Relaxed surfaces of Si6Al3Li (Pmma)

Miller indices refer to the conventional cell with roughly a = 3.9 Å, b = 3.9 Å, c = 48.0 Å. A slab's termination, or an adsorbate's site, needn't be the most stable one. Unless it was free, the lattice is the bulk crystal's, which may come from another functional.

A (001) slab (24 Al, 8 Li and 48 Si atoms), relaxed in r2SCAN with the first 58 atoms held:
80
Lattice="5.5734 0 0 0.0338 5.5733 0 0 0 59.5631" pbc="T T F"
Si 0.709 2.09 11.681
Si 3.513 4.877 11.681
Si 2.094 0.697 13.023
Si 4.898 3.483 13.023
Si 3.496 2.09 14.35
Si 0.726 4.877 14.35
Si 4.881 0.697 15.69
Si 2.111 3.483 15.69
Si 0.709 2.09 17.023
Si 3.513 4.877 17.023
Si 2.094 0.697 18.364
Si 4.898 3.483 18.364
Si 3.496 2.09 19.696
Si 0.726 4.877 19.696
Si 4.881 0.697 21.036
Si 2.111 3.483 21.036
Si 0.709 2.09 22.369
Si 3.513 4.877 22.369
Si 2.094 0.697 23.709
Si 4.898 3.483 23.709
Si 3.496 2.09 25.042
Si 0.726 4.877 25.042
Si 4.881 0.697 26.382
Si 2.111 3.483 26.382
Si 0.709 2.09 27.715
Si 3.513 4.877 27.715
Si 2.094 0.697 29.056
Si 4.898 3.483 29.056
Si 3.496 2.09 30.388
Si 0.726 4.877 30.388
Si 4.881 0.697 31.729
Si 2.111 3.483 31.729
Si 0.709 2.09 33.061
Si 3.513 4.877 33.061
Si 2.094 0.697 34.402
Si 4.898 3.483 34.402
Si 3.496 2.09 35.735
Si 0.726 4.877 35.735
Si 4.881 0.697 37.075
Si 2.111 3.483 37.075
Si 0.709 2.09 38.402
Si 3.513 4.877 38.402
Si 2.094 0.697 39.744
Si 4.898 3.483 39.744
Li 0.709 2.09 41.309
Al 3.496 2.09 41.273
Al 0.726 4.877 41.273
Li 3.513 4.877 41.309
Si 4.881 0.697 42.825
Si 2.111 3.483 42.825
Al 0.709 2.09 44.395
Li 3.496 2.09 44.388
Li 0.726 4.877 44.388
Al 3.513 4.877 44.395
Al 2.094 0.697 46.36
Al 4.898 3.483 46.36
Al 4.881 0.697 46.476
Al 2.111 3.483 46.476
Li 4.629 0.305 6.832
Li 2.505 3.733 6.832
Al 1.965 0.826 6.955
Al 0.148 2.655 7.713
Si 3.502 2.068 8.572
Si 0.748 4.871 8.572
Li 2.11 0.681 10.073
Al 4.875 0.663 10.148
Al 2.145 3.489 10.148
Li 4.871 3.511 10.147
Al 0.71 2.09 48.475
Al 3.496 2.09 48.453
Al 0.726 4.876 48.453
Al 3.513 4.877 48.475
Al 2.094 0.697 50.511
Al 4.881 0.697 50.531
Al 2.111 3.483 50.531
Al 4.898 3.483 50.511
Al 0.708 2.091 52.565
Al 3.495 2.089 52.564
Al 0.728 4.878 52.564
Al 3.514 4.875 52.565
